Relaxed structures: Im-3m Na(111) on P63/mmc K3Sb(0001)

1 cell of Na(111) on 1 of K3Sb(0001), with [1-10] along [11-20]; the film is strained by +1.9% and +1.9% in the plane and −0.9% along its normal. The learned potential PET-MAD placed the film on the substrate, for up to three pairs of terminations. DFT then relaxed up to 6 Å on each side of the interface, with the rest of the substrate held and the rest of the film rigid, and the same atoms of each slab alone.

The interface (K15Na10Sb5), relaxed in r2SCAN+rVV10:
30
Lattice="6.0301 0 0 -3.015 5.2222 0 0 0 50.4" pbc="T T F"
K 0.003 3.482 6.672
Sb 3.023 1.746 8.405
K -3.011 5.22 8.458
K -0.009 3.477 10.241
K 3.015 1.741 12.015
K 0 0 13.801
Sb 0 3.482 13.801
K 3.015 1.741 15.586
K 0 3.482 17.362
K 0 0 19.147
Sb 3.015 1.741 19.147
K 0 3.482 20.933
K 3.015 1.741 22.708
K 0 0 24.493
Sb 0 3.482 24.493
K 3.015 1.741 26.279
K 0.007 3.481 28.035
Sb 3.032 1.74 29.816
K -2.997 5.221 30.01
K 0.025 3.48 31.58
Na 3.047 1.738 32.977
Na 0.041 0.001 34.582
Na 0.046 3.486 35.589
Na 3.076 1.744 36.702
Na 0.078 0.005 38.128
Na 0.088 3.486 39.194
Na 3.104 1.747 40.412
Na 0.092 0.009 41.74
Na 0.093 3.494 42.703
Na 3.117 1.751 43.819

The strained slab of Im-3m Na(111) alone (Na10), relaxed in r2SCAN+rVV10:
10
Lattice="6.0301 0 0 -3.015 5.2222 0 0 0 24" pbc="T T F"
Na 3.044 1.753 6.807
Na 0.032 0.023 8.054
Na 0.047 3.496 8.912
Na 3.083 1.765 10.264
Na 0.079 0.015 11.555
Na 0.1 3.487 12.567
Na 3.116 1.748 13.785
Na 0.105 0.011 15.114
Na 0.105 3.496 16.077
Na 3.129 1.753 17.192
